Relaxed structures from a DFT study of the aqueous cleavage of the Si-C bond of SiF3-CH3 (a cluster model of a low-k organosilicate) by F⁻; 1 further explicit water

They can include metastable forms and fragments. Learned potentials proposed many of the starting structures.

The reactants' complex (1 C, 4 F, 5 H, 1 O and 1 Si atoms, charge -1, singlet), relaxed in B3LYP-D4 in a continuum of water:
12
pbc="F F F"
F 0.81 -0.361 1.772
Si 0.12 0.925 1.122
F -0.307 1.83 2.373
F 1.293 1.746 0.411
C -1.287 0.551 0.038
F 0.251 -2.924 -0.709
O 1.677 -0.995 -1.397
H -2.062 0.014 0.608
H -0.968 -0.075 -0.808
H -1.717 1.488 -0.349
H 1.072 -1.775 -1.121
H 1.118 -0.423 -1.94

The products' complex (1 C, 4 F, 5 H, 1 O and 1 Si atoms, charge -1, singlet), relaxed in B3LYP-D4 in a continuum of water:
12
pbc="F F F"
F -1.06 -1.553 0.56
Si -1.653 -0.027 0.668
F -3.27 0.09 0.924
F -1.938 -0.044 -1.011
C 2.121 -0.277 -0.735
F -1.397 -0.056 2.336
O -0.692 1.323 0.55
H 1.253 -0.601 -1.327
H 3.035 -0.738 -1.137
H 2.208 0.818 -0.785
H -0.588 1.648 -0.356
H 1.982 -0.583 0.312

An intermediate (1 C, 4 F, 5 H, 1 O and 1 Si atoms, charge -1, singlet), relaxed in B3LYP-D4 in a continuum of water:
12
pbc="F F F"
F -0.978 0.367 0.097
Si 0.651 -0.24 -0.061
F 0.993 0.501 1.371
F 2.31 -0.637 -0.219
C 0.11 -2.021 -0.14
F 0.784 0.693 -1.416
O -1.634 2.987 0.477
H 0.349 -2.427 -1.137
H 0.679 -2.62 0.589
H -0.964 -2.161 0.044
H -0.927 3.505 0.063
H -1.372 2.054 0.331

An intermediate (1 C, 4 F, 5 H, 1 O and 1 Si atoms, charge -1, singlet), relaxed in B3LYP-D4 in a continuum of water:
12
pbc="F F F"
F -2.137 -0.839 0.592
Si -0.538 -0.567 0.179
F -0.814 -0.487 -1.513
F 0.078 -0.772 1.763
C -0.481 1.325 0.313
F -0.175 -2.209 -0.064
O 1.698 -0.463 -0.401
H -1.292 1.772 -0.284
H 0.465 1.753 -0.054
H -0.609 1.656 1.356
H 1.856 0.16 -1.129
H 1.948 -1.33 -0.758

An intermediate (1 C, 4 F, 5 H, 1 O and 1 Si atoms, charge -1, singlet), relaxed in B3LYP-D4 in a continuum of water:
12
pbc="F F F"
F -0.701 -0.028 1.531
Si -0.453 0.402 -0.111
F -1.904 1.197 -0.086
F -0.383 0.697 -1.82
C 1.109 1.375 0.2
F -0.617 -3.227 0.996
O -0.454 -1.269 -0.457
H 1.405 1.399 1.258
H 1.938 0.946 -0.386
H 0.977 2.412 -0.15
H -0.366 -1.489 -1.397
H -0.552 -2.415 0.421
